Relaxed surfaces of PbF4 (I4/mmm)

Miller indices refer to the conventional cell with roughly a = 4.3 Å, c = 8.0 Å. A slab's termination, or an adsorbate's site, needn't be the most stable one. Unless it was free, the lattice is the bulk crystal's, which may come from another functional.

A (001) slab (16 F and 4 Pb atoms), relaxed in r2SCAN+rVV10:
20
Lattice="4.2761 0 0 0 4.2761 0 0 0 29.9434" pbc="T T F"
F 0 0 7.231
F 2.138 0 9.147
F 0 2.138 9.147
Pb 0 0 9.185
F 2.138 2.138 11.066
F 0 0 11.156
F 2.138 0 13.041
F 0 2.138 13.041
Pb 2.138 2.138 13.039
F 0 0 14.932
F 2.138 2.138 15.011
Pb 0 0 16.904
F 2.138 0 16.902
F 0 2.138 16.902
F 2.138 2.138 18.788
F 0 0 18.877
F 2.138 0 20.796
F 0 2.138 20.796
Pb 2.138 2.138 20.759
F 2.138 2.138 22.713
